Relaxed surfaces of AlScW3O12 (P213)

Miller indices refer to the conventional cell with roughly a = 10.6 Å. A slab's termination, or an adsorbate's site, needn't be the most stable one. Unless it was free, the lattice is the bulk crystal's, which may come from another functional.

A (201) slab (12 Al, 144 O, 12 Sc and 36 W atoms), relaxed in PBEsol with the first 108 atoms held:
204
Lattice="10.6151 0 0 0 23.736 0 0 0 30.7781" pbc="T T F"
O 8.565 1.851 11.637
W 0.327 19.098 11.736
O 2.676 11.957 11.792
Al 3.589 20.594 11.896
O 4.945 21.934 11.894
O 2.05 19.471 12
O 7.628 4.19 12.132
W 7.487 5.961 12.069
W 9.422 10.176 12.106
O 1.762 16.227 12.197
O 3.545 4.686 12.361
O 0.363 10.998 12.36
W 6.5 22.63 12.399
O 5.811 6.405 12.453
O 8.295 16.707 12.457
Al 7.026 2.441 12.597
O 3.197 7.609 12.678
O 6.432 0.637 12.766
O 4.787 19.449 12.84
O 0.52 1.8 13.003
O 5.828 12.442 13.028
O 10.094 18.528 13.191
O 1.124 13.605 13.265
O 8.504 6.633 13.353
Al 1.719 11.8 13.434
O 0.503 7.836 13.578
W 1.193 15.348 13.632
O 2.987 21.271 13.574
O 5.67 3.244 13.671
O 8.853 9.556 13.67
O 7.07 21.751 13.834
W 4.115 4.065 13.924
O 2.32 10.052 13.899
W 2.179 8.281 13.962
O 7.358 18.506 14.031
O 10.252 16.043 14.137
Al 8.896 17.384 14.135
O 7.984 2.285 14.239
W 5.635 18.88 14.294
O 3.257 12.391 14.394
O 2.939 2.852 14.455
W 4.98 12.826 14.534
Sc 9.381 7.838 14.754
O 5.125 14.579 14.774
O 2.111 23.713 14.796
Sc 1.234 1.822 14.92
O 0.521 11.732 14.916
O 2.368 15.651 14.921
O 4.787 17.444 14.891
W 3.128 22.283 15.029
O 4.183 5.404 15.099
O 0.183 3.612 15.225
O 7.939 16.164 15.245
O 4.804 22.857 15.154
O 2.631 7.572 15.533
O 10.112 0.879 15.624
O 5.49 20.124 15.553
W 8.436 1.453 15.75
O 9.491 18.332 15.679
O 10.095 6.292 15.887
O 7.676 8.085 15.858
O 5.828 12.004 15.863
Sc 6.542 21.914 15.858
O 7.418 0.023 15.982
O 10.432 9.157 16.004
Sc 4.073 15.898 16.024
W 10.288 10.91 16.244
O 8.247 20.884 16.323
O 8.565 11.345 16.384
W 0.327 4.856 16.484
O 2.676 21.451 16.539
Al 3.589 6.352 16.644
O 4.945 7.693 16.641
O 2.05 5.23 16.747
W 7.487 15.455 16.816
O 1.762 1.985 16.944
O 7.628 13.684 16.879
W 9.422 19.671 16.854
W 6.5 8.388 17.147
O 3.545 14.18 17.108
O 0.363 20.492 17.107
O 8.295 2.465 17.204
O 5.811 15.9 17.2
Al 7.026 11.936 17.345
O 3.197 17.103 17.425
O 6.432 10.131 17.513
O 4.787 5.208 17.587
O 0.52 11.294 17.75
O 5.828 21.936 17.775
O 10.094 4.287 17.938
O 1.124 23.099 18.012
O 8.504 16.127 18.1
Al 1.719 21.295 18.181
O 2.987 7.029 18.322
O 0.503 17.331 18.325
W 1.193 1.106 18.379
O 5.67 12.738 18.418
O 8.853 19.05 18.417
O 7.07 7.509 18.581
O 2.32 19.546 18.646
W 4.115 13.56 18.672
W 2.179 17.775 18.709
O 7.358 4.265 18.778
O 10.252 1.802 18.884
Al 8.896 3.142 18.882
W 5.635 4.638 19.042
O 7.984 11.779 18.987
O 3.257 21.885 19.141
O 1.055 22.671 6.2
O 2.067 6.747 7.242
O 2.519 19.814 7.433
O 5.153 9.483 7.713
W 0.984 23.134 7.841
O 1.385 1.208 8.002
O 5.831 2.988 8.315
O 1.203 4.28 8.351
O 9.952 22.681 8.504
W 1.314 6.084 8.613
O 7.671 8.571 8.735
O 10.319 6.942 8.845
O 2.084 22.121 8.771
Al 1.639 2.657 8.92
O 2.716 11.841 8.957
W 2.25 19.719 9.113
W 5.986 9.191 9.169
O 2.215 17.922 9.412
O 3.255 2.765 9.591
Al 8.967 7.769 9.583
O 7.786 16.646 9.653
O 0.553 20.178 9.726
W 4.999 3.318 9.769
O 5.082 5.097 10.018
O 2.38 6.385 10.008
O 2.224 14.457 10.023
O 6.159 10.736 10.064
O 3.635 20.369 10.147
O 0.439 2.45 10.238
O 5.049 8.012 10.168
Sc 1.282 16.237 10.213
W 3.064 12.867 10.281
O 4.839 13.198 10.315
Sc 9.614 21.819 10.27
O 8.075 6.529 10.474
O 10.153 15.237 10.506
O 10.521 17.753 10.644
O 9.544 8.888 10.835
W 8.462 15.743 10.94
O 5.895 2.517 11.098
Sc 6.508 12.494 11.111
O 7.513 14.193 11.068
O 7.716 22.341 11.116
Sc 4.101 6.49 11.167
O 10.472 23.459 11.151
W 10.28 1.454 11.503
O 8.274 11.403 11.61
O 9.895 20.596 11.763
O 4.587 3.14 19.015
O 2.967 12.333 19.168
W 4.973 22.282 19.276
O 5.165 0.277 19.627
Sc 9.409 17.246 19.611
O 2.409 1.395 19.663
O 2.205 9.543 19.71
Sc 1.201 11.242 19.667
O 0.588 21.219 19.68
W 3.154 7.993 19.838
O 4.236 14.848 19.943
O 5.214 5.982 20.135
O 4.846 8.499 20.272
O 2.767 17.207 20.304
Sc 4.306 1.917 20.508
O 10.147 10.538 20.463
W 8.372 10.869 20.497
O 5.747 21.286 20.54
O 8.943 3.367 20.631
Sc 6.59 7.499 20.565
O 10.357 15.724 20.61
O 0.852 13 20.714
O 7.532 9.279 20.755
O 7.688 17.351 20.77
O 10.39 18.639 20.761
W 10.307 20.418 21.009
O 5.861 3.558 21.052
O 2.478 7.09 21.126
Al 3.66 15.967 21.195
O 8.563 20.971 21.188
O 7.523 5.814 21.366
W 0.678 14.545 21.609
W 7.557 4.017 21.666
O 8.024 11.895 21.821
O 5.011 16.794 21.933
Al 6.946 21.079 21.858
O 7.392 1.615 22.007
O 2.363 15.165 22.043
W 6.621 17.652 22.165
O 4.645 1.055 22.274
O 6.511 19.456 22.427
O 0.524 20.748 22.463
O 6.693 22.528 22.776
W 6.291 0.602 22.937
O 10.46 14.253 23.065
O 7.826 3.922 23.346
O 7.375 16.989 23.537
O 6.362 1.065 24.579

A (201) slab (20 Al, 240 O, 20 Sc and 60 W atoms), relaxed in PBEsol with the first 108 atoms held:
340
Lattice="10.6151 0 0 0 23.736 0 0 0 40.2725" pbc="T T F"
O 8.565 11.345 16.384
W 0.327 4.856 16.484
O 2.676 21.451 16.539
Al 3.589 6.352 16.644
O 4.945 7.693 16.641
O 2.05 5.23 16.747
W 7.487 15.455 16.816
O 1.762 1.985 16.944
O 7.628 13.684 16.879
W 9.422 19.671 16.854
W 6.5 8.388 17.147
O 3.545 14.18 17.108
O 0.363 20.492 17.107
O 8.295 2.465 17.204
O 5.811 15.9 17.2
Al 7.026 11.936 17.345
O 3.197 17.103 17.425
O 6.432 10.131 17.513
O 4.787 5.208 17.587
O 0.52 11.294 17.75
O 5.828 21.936 17.775
O 10.094 4.287 17.938
O 1.124 23.099 18.012
O 8.504 16.127 18.1
Al 1.719 21.295 18.181
O 2.987 7.029 18.322
O 0.503 17.331 18.325
W 1.193 1.106 18.379
O 5.67 12.738 18.418
O 8.853 19.05 18.417
O 7.07 7.509 18.581
O 2.32 19.546 18.646
W 4.115 13.56 18.672
W 2.179 17.775 18.709
O 7.358 4.265 18.778
O 10.252 1.802 18.884
Al 8.896 3.142 18.882
W 5.635 4.638 19.042
O 7.984 11.779 18.987
O 3.257 21.885 19.141
O 2.939 12.347 19.202
W 4.98 22.32 19.281
O 5.125 0.338 19.522
O 2.111 9.472 19.543
Sc 9.381 17.333 19.501
O 4.787 3.203 19.638
O 2.368 1.41 19.668
Sc 1.234 11.316 19.667
O 0.521 21.226 19.663
W 3.128 8.041 19.776
O 4.183 14.899 19.846
O 4.804 8.615 19.901
O 7.939 1.922 19.992
O 0.183 13.106 19.972
O 5.49 5.882 20.301
O 2.631 17.066 20.281
O 9.491 4.09 20.426
O 10.112 10.373 20.371
W 8.436 10.948 20.497
Sc 6.542 7.673 20.605
O 10.095 15.786 20.634
O 7.676 17.579 20.605
O 5.828 21.498 20.61
O 7.418 9.517 20.729
Sc 4.073 1.656 20.771
O 10.432 18.651 20.751
W 10.288 20.405 20.991
O 8.247 6.642 21.07
O 8.565 20.84 21.132
W 0.327 14.351 21.231
O 2.676 7.209 21.286
Al 3.589 15.847 21.391
O 4.945 17.187 21.388
O 2.05 14.724 21.494
W 7.487 1.213 21.564
W 9.422 5.429 21.601
O 7.628 23.179 21.627
O 1.762 11.479 21.692
O 5.811 1.658 21.948
O 0.363 6.251 21.854
W 6.5 17.883 21.894
O 3.545 23.674 21.855
O 8.295 11.959 21.951
Al 7.026 21.43 22.092
O 3.197 2.862 22.172
O 4.787 14.702 22.335
O 6.432 19.626 22.26
O 5.828 7.694 22.523
O 0.52 20.789 22.497
O 10.094 13.781 22.685
O 8.504 1.885 22.848
O 1.124 8.857 22.76
Al 1.719 7.053 22.928
O 0.503 3.089 23.072
W 1.193 10.6 23.126
O 2.987 16.524 23.069
O 8.853 4.809 23.165
O 5.67 22.233 23.166
O 7.07 17.004 23.328
O 2.32 5.304 23.393
W 4.115 23.054 23.419
W 2.179 3.534 23.456
O 7.358 13.759 23.525
O 10.252 11.296 23.631
Al 8.896 12.637 23.629
O 7.984 21.274 23.734
W 5.635 14.132 23.789
O 3.257 7.644 23.888
O 1.017 22.687 6.269
O 2.043 6.679 7.173
O 2.394 19.946 7.525
O 5.298 9.421 7.595
W 0.906 23.183 7.897
O 1.33 1.246 8.033
O 5.701 2.925 8.261
O 1.134 4.282 8.416
O 9.85 22.782 8.508
W 1.307 6.09 8.588
O 10.338 6.979 8.825
O 7.684 8.441 8.855
O 1.956 22.162 8.896
Al 1.554 2.668 9.002
W 6.027 9.194 9.119
O 2.488 12.057 9.057
W 2.079 19.891 9.199
O 1.97 18.088 9.448
O 3.178 2.781 9.654
W 4.925 3.345 9.723
Al 9.033 7.734 9.7
O 0.346 20.337 9.833
O 5.005 5.134 9.858
O 6.199 10.786 9.929
O 2.392 6.438 9.957
O 7.501 16.853 9.983
O 4.996 8.109 10.12
O 2.25 14.733 10.059
O 10.012 15.4 10.06
Sc 1.116 16.424 10.211
O 3.523 20.346 10.227
Sc 9.524 21.817 10.244
O 0.357 2.411 10.309
W 3.003 13.104 10.31
O 4.802 13.252 10.252
O 8.346 6.431 10.692
O 10.283 17.913 10.746
O 9.632 8.987 10.806
O 7.524 14.172 10.923
W 8.434 15.743 10.893
O 7.596 22.334 10.924
Sc 6.473 12.501 11.03
O 5.862 2.623 11.07
Sc 4.127 6.539 11.071
O 10.403 23.399 11.189
W 10.178 1.389 11.549
O 8.25 11.45 11.602
O 8.454 1.742 11.672
O 2.618 12.32 11.889
W 0.062 19.251 11.856
O 9.515 20.628 11.886
O 4.855 21.858 11.901
Al 3.553 20.446 12.015
W 9.457 10.271 12.079
O 1.83 19.63 12.063
W 7.571 5.844 12.209
O 1.466 16.329 12.218
O 7.672 4.089 12.341
O 3.569 4.822 12.28
O 5.894 6.374 12.301
W 6.436 22.599 12.262
O 0.353 11.13 12.379
O 6.265 0.597 12.634
Al 6.889 2.375 12.604
O 3.221 7.636 12.61
O 8.614 16.337 12.586
O 4.75 19.251 12.68
O 5.76 12.395 12.935
O 0.369 1.713 13.075
O 1.035 13.688 13.409
O 10.162 18.45 13.359
Al 1.732 11.898 13.455
O 5.548 3.206 13.65
O 8.439 6.546 13.573
O 0.521 7.829 13.558
O 8.894 9.537 13.592
O 3.01 21.245 13.604
W 1.173 15.427 13.725
O 7.061 21.837 13.737
W 4.033 4.12 13.839
O 2.314 10.077 13.818
O 7.384 18.383 13.85
W 2.208 8.3 13.902
Al 8.951 17.281 14.154
W 5.682 18.788 14.15
O 7.847 2.145 14.255
O 2.782 2.947 14.3
O 3.263 12.396 14.476
W 4.997 12.801 14.498
O 10.344 16.044 14.533
Sc 9.424 7.868 14.784
O 5.167 14.542 14.771
O 2.529 15.723 14.819
O 2.12 23.728 14.79
Sc 1.209 1.828 14.948
O 0.534 11.729 14.929
O 4.88 17.401 14.878
W 3.128 22.293 15.041
O 4.153 5.401 15.076
O 0.151 3.616 15.224
O 7.894 16.148 15.238
O 4.798 22.857 15.199
O 5.568 20.089 15.353
O 2.665 7.595 15.479
O 10.089 0.872 15.632
O 9.409 18.307 15.726
W 8.401 1.407 15.779
O 5.87 11.985 15.816
Sc 6.55 21.882 15.818
O 10.115 6.311 15.911
O 7.692 8.117 15.865
O 10.446 9.162 16.018
Sc 4.113 15.888 16.038
O 7.43 23.698 16.088
W 10.29 10.918 16.249
O 8.243 20.88 16.307
W 4.982 8.071 24.024
O 2.936 21.844 23.966
Sc 9.42 3.101 24.235
O 2.122 19.027 24.184
O 5.138 9.827 24.255
O 2.385 10.872 24.408
O 4.807 12.678 24.362
O 4.101 0.682 24.546
O 0.562 7.004 24.457
W 3.093 17.582 24.493
Sc 1.242 20.843 24.454
O 4.781 18.117 24.64
O 7.973 11.394 24.793
O 0.26 22.636 24.919
O 2.587 2.841 25.035
O 5.458 15.373 25.049
O 10.106 19.868 25.074
O 9.46 13.588 25.196
W 8.436 20.432 25.231
O 5.842 7.26 25.343
Sc 6.516 17.161 25.325
O 10.188 1.588 25.395
O 7.837 3.265 25.454
O 10.474 4.447 25.501
Sc 4.116 11.121 25.489
O 7.428 18.997 25.483
O 5.036 2.944 25.739
W 10.304 6.188 25.774
O 8.57 6.593 25.796
O 8.09 16.042 25.972
O 2.539 16.843 26.017
W 0.375 0.201 26.122
Al 3.644 1.708 26.118
O 2.077 0.606 26.423
W 7.515 10.689 26.371
W 9.341 14.868 26.433
W 6.48 3.562 26.548
O 7.621 8.911 26.455
O 1.754 20.888 26.535
O 0.24 15.783 26.623
O 3.587 9.451 26.681
O 5.829 11.16 26.714
O 3.131 12.443 26.699
O 8.318 21.48 26.669
Al 7.04 7.091 26.817
O 4.855 0.538 26.914
O 6.343 5.301 26.863
O 5.677 17.275 27.198
O 0.452 6.594 27.338
O 0.957 18.392 27.639
O 10.058 23.474 27.592
O 3.307 2.652 27.686
O 8.529 11.353 27.662
Al 1.582 16.613 27.669
O 5.661 7.858 27.894
O 2.365 14.9 27.931
O 0.586 12.615 27.971
O 8.876 14.167 27.993
W 1.128 20.126 28.011
O 6.773 2.66 28.055
W 2.264 13.144 28.063
W 4.15 8.718 28.193
O 7.138 23.094 28.21
Al 8.86 22.279 28.258
O 7.925 6.669 28.383
O 10.162 20.867 28.372
O 4.208 22.096 28.387
W 5.37 23.474 28.416
O 3.147 17.247 28.601
O 2.942 7.539 28.67
W 4.87 17.6 28.723
O 5.096 19.326 29.083
Sc 1.165 6.488 29.243
Sc 9.435 12.45 29.202
O 0.554 16.366 29.203
O 2.216 4.817 29.349
O 2.289 20.391 29.348
W 3.127 3.246 29.38
O 4.975 1.076 29.526
O 4.325 10.002 29.467
O 3.038 12.558 29.581
O 10.11 5.737 30.021
W 8.311 5.885 29.962
O 5.665 16.577 29.964
Sc 4.216 20.908 30.028
O 8.83 22.378 30.046
Sc 6.424 2.565 30.062
O 4.704 3.589 30.213
O 7.558 4.256 30.213
O 10.303 10.88 30.153
O 2.194 2.136 30.289
O 0.892 8.203 30.343
O 7.7 12.551 30.316
O 10.313 13.854 30.414
O 5.653 22.388 30.44
W 10.232 15.644 30.55
Al 3.725 11.255 30.573
O 8.485 16.208 30.619
O 7.277 0.901 30.824
W 7.387 22.834 31.074
O 7.796 6.932 31.216
W 0.719 9.795 31.154
Al 6.862 16.321 31.27
O 2.376 10.547 31.417
O 5.031 12.01 31.447
O 7.263 20.563 31.376
W 6.615 12.899 31.684
O 4.543 19.942 31.765
O 6.442 14.707 31.857
O 0.393 16.064 32.011
O 6.638 17.742 32.239
W 6.213 19.542 32.375
O 10.606 9.567 32.677
O 7.701 22.779 32.747
O 7.351 12.31 33.099
O 6.324 20.038 34.004

A (210) slab (12 Al, 144 O, 12 Sc and 36 W atoms), relaxed in PBEsol with the first 108 atoms held:
204
Lattice="10.6151 0 0 0 23.736 0 0 0 31.4119" pbc="T T F"
Al 1.719 18.921 11.727
O 4.945 13.71 11.829
O 5.828 19.677 11.788
O 2.939 1.655 11.923
W 7.487 5.573 11.879
W 5.635 9.826 11.916
W 8.436 23.495 12.119
W 4.115 2.944 12.226
O 10.432 15.264 12.197
O 5.811 5.699 12.453
O 9.491 8.557 12.695
W 6.5 13.964 12.651
O 1.124 20.466 12.675
O 2.987 12.172 12.775
O 3.257 18.817 12.85
O 0.521 17.977 12.872
O 0.183 1.801 12.995
W 4.98 19.081 13.223
O 8.504 5.341 13.31
O 7.07 12.4 13.271
O 3.197 6.527 13.355
W 10.288 16.523 13.442
O 1.762 23.204 13.394
O 5.49 10.067 13.67
O 8.565 16.786 13.815
O 5.828 17.627 13.793
O 8.295 23.432 13.89
O 4.183 3.311 13.969
O 6.432 15.138 13.989
W 1.193 21.64 14.014
O 0.503 6.169 14.211
W 9.422 8.924 14.438
W 3.128 12.109 14.546
O 5.125 20.34 14.468
W 0.327 2.042 14.748
O 8.247 10.213 14.742
W 2.179 6.295 14.785
O 10.252 21.894 14.836
O 0.52 15.927 14.877
Al 7.026 16.683 14.937
Sc 6.542 11.316 14.988
O 4.804 12.493 14.99
O 10.095 3.548 15.132
O 0.363 9.429 15.134
O 2.05 2.182 15.183
Sc 9.381 5.465 15.154
O 2.111 13.393 15.218
O 2.368 21.11 15.227
O 8.853 7.489 15.317
O 2.676 10.537 15.255
O 10.094 0.713 15.57
O 2.631 4.784 15.617
O 7.628 18.361 15.615
Al 8.896 22.967 15.638
O 4.787 1.66 15.842
Al 3.589 3.142 15.774
O 2.32 7.749 15.797
O 7.939 21.325 15.794
O 3.545 18.62 16.095
O 7.358 0.191 16.229
O 7.676 5 16.184
O 7.418 12.717 16.194
O 7.984 15.573 16.157
O 5.67 16.681 16.278
Sc 4.073 20.645 16.258
O 4.787 22.562 16.28
O 10.112 13.617 16.422
Sc 1.234 14.794 16.424
Al 1.719 9.427 16.475
O 5.828 10.183 16.535
O 4.945 4.216 16.576
W 7.487 19.815 16.626
W 5.635 0.332 16.664
O 2.939 15.897 16.67
O 10.432 5.77 16.944
W 8.436 14.001 16.866
W 4.115 17.186 16.973
O 5.811 19.94 17.2
W 6.5 4.469 17.398
O 1.124 10.971 17.422
O 9.491 22.799 17.443
O 2.987 2.677 17.522
O 0.521 8.483 17.619
O 3.257 9.323 17.597
O 0.183 16.043 17.742
O 7.07 2.906 18.018
W 4.98 9.587 17.97
O 1.762 13.71 18.141
O 8.504 19.582 18.057
O 3.197 20.769 18.102
W 10.288 7.029 18.189
O 5.49 0.572 18.417
O 5.828 8.132 18.54
O 8.565 7.292 18.562
O 8.295 13.938 18.637
O 6.432 5.644 18.737
O 4.183 17.552 18.716
W 1.193 12.146 18.761
O 0.503 20.411 18.959
O 5.125 10.846 19.215
W 9.422 23.165 19.186
W 3.128 2.614 19.293
O 8.247 0.718 19.489
W 0.327 16.283 19.495
W 2.179 20.536 19.533
O 0.52 6.432 19.624
O 10.252 12.399 19.583
Al 7.026 7.188 19.685
O 9.554 0.307 7.416
O 1.188 7.201 7.805
O 0.247 11.568 8.048
O 9.792 18.36 7.994
O 2.569 21.417 8.113
O 3.152 16.222 8.481
W 9.192 0.732 9.026
O 7.859 2.029 9.05
W 1.157 7.816 9.403
O 1.486 9.541 9.366
O 0.531 15.538 9.376
W 9.394 18.485 9.65
W 0.408 11.475 9.741
W 3.157 21.506 9.712
O 4.99 21.606 9.66
O 8.043 19.726 9.824
W 2.237 15.85 9.877
O 8.44 23.073 9.875
O 0.082 1.122 9.954
O 10.086 7.688 10.07
O 8.869 16.854 10.235
O 2.124 11.878 10.284
O 10.149 12.999 10.25
O 2.447 6.956 10.419
Sc 9.553 14.894 10.427
O 9.801 10.283 10.483
O 0.229 19.015 10.549
Sc 6.677 20.962 10.454
O 2.382 22.935 10.524
Al 7.247 2.533 10.603
O 2.898 14.328 10.616
O 2.702 20.022 10.583
O 7.664 4.228 10.696
Al 8.971 8.788 10.987
O 2.261 17.274 10.984
O 7.867 7.111 11.105
O 4.782 11.163 11.086
Al 3.483 12.692 11.125
O 7.324 9.641 11.347
O 5.653 2.473 11.38
O 3.542 4.398 11.394
O 7.691 14.466 11.441
O 4.819 8.293 11.525
Sc 1.207 0.435 11.575
Sc 3.921 6.454 11.551
O 8.129 1.502 11.708
O 7.127 22.283 11.852
O 10.124 22.961 11.925
O 4.817 3.149 19.487
O 1.819 3.827 19.56
O 2.822 0.871 19.703
Sc 6.515 1.938 19.837
O 10.126 17.816 19.887
Sc 9.228 19.655 19.861
O 2.384 11.643 19.971
O 8.85 21.712 20.018
O 0.346 23.636 20.032
O 2.016 16.468 20.065
Al 8.79 13.418 20.287
O 10.089 14.947 20.326
O 2.559 18.999 20.307
O 7.568 8.835 20.427
Al 3.664 17.322 20.425
O 2.357 21.881 20.716
O 8.01 6.088 20.829
O 8.206 11.782 20.796
Al 1.94 23.577 20.809
O 7.689 3.174 20.888
O 5.537 7.094 20.863
O 4.493 15.827 20.929
Sc 1.369 5.148 20.958
Sc 4.246 11.215 20.985
O 7.755 19.154 20.993
O 7.432 14.232 21.127
O 3.561 9.256 21.177
O 4.841 13.111 21.161
O 4.779 18.422 21.342
O 5.39 1.252 21.457
O 3.132 3.036 21.537
W 7.545 10.259 21.535
O 2.736 6.383 21.588
W 8.465 4.604 21.699
W 5.715 14.635 21.671
O 10.298 4.504 21.752
W 4.086 7.624 21.762
O 5.839 10.572 22.036
O 6.793 16.568 22.046
W 6.464 18.294 22.009
O 2.551 0.345 22.362
W 3.885 1.642 22.386
O 8.459 9.888 22.931
O 7.876 4.693 23.299
O 4.485 7.75 23.418
O 5.554 14.542 23.364
O 6.496 18.909 23.607
O 4.247 2.067 23.995
